Relaxed surfaces of ReMo11Al8N24 (Amm2)

Miller indices refer to the conventional cell with roughly a = 20.2 Å, b = 8.5 Å, c = 4.9 Å. A slab's termination, or an adsorbate's site, needn't be the most stable one. Unless it was free, the lattice is the bulk crystal's, which may come from another functional.

A (100) slab with Mo2N6Re beyond the crystal's formula (Al8Mo13N30Re2), relaxed in r2SCAN:
53
Lattice="4.9233 0 0 -2.4566 4.2667 0 0 0 37.4423" pbc="T T F"
N 1.651 0.022 7.461
N -0.805 1.441 7.461
N 1.612 2.789 7.471
Mo 3.307 0.002 8.574
Re 0.804 1.391 8.612
Mo -1.648 2.867 8.574
N 1.722 0.018 9.937
N -0.844 1.502 9.937
N 1.59 2.749 9.942
Al 2.469 1.423 11.141
Al 0.001 2.85 11.141
N 3.195 0.001 12.374
N 0.866 1.499 12.38
N -1.594 2.77 12.374
Mo 1.601 0.002 13.678
Mo -0.798 1.388 13.678
Mo 1.665 2.88 13.678
N 3.194 0.001 14.986
N 0.867 1.5 14.986
N -1.593 2.769 14.986
Al 2.465 1.423 16.194
Al 0.003 2.846 16.194
N 1.73 0.001 17.416
N -0.862 1.5 17.416
N 1.601 2.768 17.416
Mo 3.323 0.001 18.721
Mo 0.803 1.388 18.721
Mo -1.657 2.88 18.721
N 1.73 0.001 20.026
N -0.862 1.5 20.026
N 1.601 2.768 20.026
Al 2.465 1.423 21.248
Al 0.003 2.846 21.248
N 3.194 0.001 22.457
N 0.867 1.5 22.456
N -1.593 2.769 22.457
Mo 1.601 0.002 23.764
Mo -0.798 1.388 23.764
Mo 1.665 2.88 23.764
N 3.195 0.001 25.069
N 0.866 1.499 25.063
N -1.594 2.77 25.069
Al 2.469 1.423 26.301
Al 0.001 2.85 26.301
N 1.722 0.018 27.506
N -0.844 1.502 27.506
N 1.59 2.749 27.5
Re 0.804 1.391 28.83
Mo 3.307 0.002 28.868
Mo -1.648 2.867 28.868
N 1.651 0.022 29.981
N -0.805 1.441 29.981
N 1.612 2.789 29.971

A (100) slab with Al2Mo4N12Re2 beyond the crystal's formula (Al18Mo26N60Re4), relaxed in r2SCAN:
108
Lattice="4.9284 0 0 0 8.5246 0 0 0 39.9341" pbc="T T F"
Al 4.913 5.709 7.669
N 0.751 4.307 8.603
N 3.339 5.689 8.635
N 0.807 7.065 8.61
N 0.841 1.416 8.67
N 3.307 2.871 8.689
N 3.253 8.508 8.698
Re 1.622 0.001 9.822
Mo 4.129 1.405 9.821
Mo 1.667 2.855 9.809
Re 4.067 4.249 9.904
Mo 1.674 5.663 9.886
Mo 4.105 7.147 9.915
N 3.166 0.017 11.193
N 0.883 1.475 11.16
N 3.335 2.774 11.183
N 0.737 4.246 11.182
N 3.34 5.738 11.213
N 0.884 7.057 11.182
Al 2.464 1.428 12.386
Al 0.012 2.824 12.388
Al 0.005 5.681 12.403
Al 2.459 7.112 12.405
N 1.729 0.001 13.627
N 4.065 1.495 13.617
N 1.599 2.762 13.617
N 4.2 4.259 13.619
N 1.596 5.761 13.617
N 4.063 7.028 13.619
Mo 3.326 0 14.925
Mo 0.803 1.385 14.925
Mo 3.268 2.875 14.921
Mo 0.863 4.26 14.923
Mo 3.266 5.647 14.923
Mo 0.801 7.139 14.926
N 1.733 -0.001 16.233
N 4.064 1.497 16.231
N 1.6 2.764 16.23
N 4.197 4.261 16.231
N 1.599 5.758 16.232
N 4.062 7.026 16.232
Al 2.465 1.421 17.443
Al 0.001 2.84 17.443
Al 0.001 5.682 17.443
Al 2.465 7.102 17.444
N 3.197 -0.001 18.661
N 0.867 1.497 18.66
N 3.331 2.764 18.66
N 0.732 4.261 18.661
N 3.331 5.759 18.661
N 0.866 7.026 18.661
Mo 4.128 1.385 19.967
Mo 1.663 2.875 19.967
Mo 4.067 4.261 19.967
Mo 1.663 5.647 19.967
Mo 4.128 7.138 19.967
Mo 1.603 8.524 19.967
N 3.197 -0.001 21.273
N 0.867 1.497 21.274
N 3.331 2.764 21.274
N 0.732 4.261 21.273
N 3.331 5.759 21.273
N 0.866 7.026 21.273
Al 2.465 1.421 22.491
Al 0.001 2.84 22.491
Al 0.001 5.682 22.491
Al 2.465 7.102 22.49
N 1.733 -0.001 23.701
N 4.064 1.497 23.703
N 1.6 2.764 23.704
N 4.197 4.261 23.704
N 1.599 5.758 23.702
N 4.062 7.026 23.702
Mo 3.326 0 25.009
Mo 0.803 1.385 25.009
Mo 3.268 2.875 25.013
Mo 0.863 4.26 25.011
Mo 3.266 5.647 25.011
Mo 0.801 7.139 25.008
N 1.729 0.001 26.307
N 4.065 1.495 26.317
N 1.599 2.762 26.317
N 4.2 4.259 26.315
N 1.596 5.761 26.318
N 4.063 7.028 26.315
Al 2.464 1.428 27.548
Al 0.012 2.824 27.546
Al 0.005 5.681 27.531
Al 2.459 7.112 27.529
N 3.166 0.017 28.741
N 3.34 5.738 28.721
N 0.883 1.475 28.774
N 3.335 2.774 28.751
N 0.737 4.246 28.752
N 0.884 7.057 28.752
Re 4.067 4.249 30.03
Mo 1.674 5.663 30.048
Mo 4.105 7.147 30.019
Re 1.622 0.001 30.112
Mo 4.129 1.405 30.113
Mo 1.667 2.855 30.125
N 3.307 2.871 31.245
N 3.253 8.508 31.236
N 0.841 1.416 31.264
N 0.751 4.307 31.331
N 3.339 5.689 31.299
N 0.807 7.065 31.324
Al 4.913 5.709 32.265

A (100) slab with Mo4N10Re2 beyond the crystal's formula (Al16Mo26N58Re4), relaxed in r2SCAN:
104
Lattice="4.9233 0 0 -0.0101 8.5333 0 0 0 37.4423" pbc="T T F"
N 1.653 0.017 7.477
N 1.685 2.785 7.471
N 4.092 4.183 7.471
N 1.604 5.729 7.475
N 4.093 7.151 7.473
Mo 0.846 1.404 8.601
Re 3.243 2.904 8.606
Mo 0.828 4.265 8.593
Mo 3.256 5.69 8.568
Re 0.79 7.152 8.625
Mo 3.28 8.524 8.597
N 4.051 1.52 9.887
N 1.577 5.788 9.939
N 4.059 7.042 9.945
N 1.616 2.761 9.962
N 4.181 4.259 9.951
N 1.71 8.527 9.958
Al 2.474 1.418 11.142
Al 0 2.837 11.133
Al 4.91 5.681 11.144
Al 2.459 7.109 11.152
N 3.2 0 12.375
N 0.863 1.495 12.376
N 3.33 2.762 12.375
N 0.731 4.265 12.376
N 3.321 5.763 12.376
N 0.858 7.033 12.38
Mo 4.126 1.385 13.68
Mo 1.661 2.876 13.676
Mo 4.06 4.263 13.677
Mo 1.657 5.651 13.68
Mo 4.118 7.144 13.68
Mo 1.593 8.532 13.678
N 0.867 1.497 14.986
N 3.326 2.765 14.986
N 0.73 4.264 14.986
N 3.322 5.763 14.986
N 0.859 7.032 14.987
N 3.187 8.531 14.987
Al 2.462 1.42 16.195
Al 0 2.843 16.195
Al -0.005 5.686 16.196
Al 2.456 7.109 16.196
N 4.059 1.498 17.416
N 1.596 2.766 17.416
N 4.189 4.265 17.416
N 1.592 5.764 17.416
N 4.052 7.032 17.416
N 1.722 8.531 17.416
Mo 0.801 1.386 18.721
Mo 3.261 2.878 18.721
Mo 0.858 4.265 18.721
Mo 3.257 5.652 18.721
Mo 0.794 7.144 18.721
Mo 3.315 8.532 18.721
N 4.059 1.498 20.027
N 1.596 2.766 20.027
N 4.189 4.265 20.027
N 1.592 5.764 20.027
N 4.052 7.032 20.027
N 1.722 8.531 20.027
Al 2.462 1.42 21.247
Al 0 2.843 21.247
Al -0.005 5.686 21.247
Al 2.456 7.109 21.247
N 0.867 1.497 22.456
N 3.326 2.765 22.457
N 0.73 4.264 22.457
N 3.322 5.763 22.456
N 0.859 7.032 22.455
N 3.187 8.531 22.456
Mo 4.126 1.385 23.762
Mo 1.661 2.876 23.766
Mo 4.06 4.263 23.765
Mo 1.657 5.651 23.762
Mo 4.118 7.144 23.763
Mo 1.593 8.532 23.764
N 3.2 0 25.068
N 0.863 1.495 25.067
N 3.33 2.762 25.067
N 0.731 4.265 25.066
N 3.321 5.763 25.066
N 0.858 7.033 25.062
Al 2.474 1.418 26.301
Al 0 2.837 26.309
Al 4.91 5.681 26.298
Al 2.459 7.109 26.291
N 1.616 2.761 27.48
N 4.181 4.259 27.491
N 1.577 5.788 27.503
N 4.059 7.042 27.497
N 1.71 8.527 27.485
N 4.051 1.52 27.555
Mo 0.846 1.404 28.841
Re 3.243 2.904 28.836
Mo 0.828 4.265 28.85
Re 0.79 7.152 28.818
Mo 3.28 8.524 28.846
Mo 3.256 5.69 28.874
N 1.653 0.017 29.965
N 1.685 2.785 29.972
N 4.092 4.183 29.971
N 1.604 5.729 29.968
N 4.093 7.151 29.969
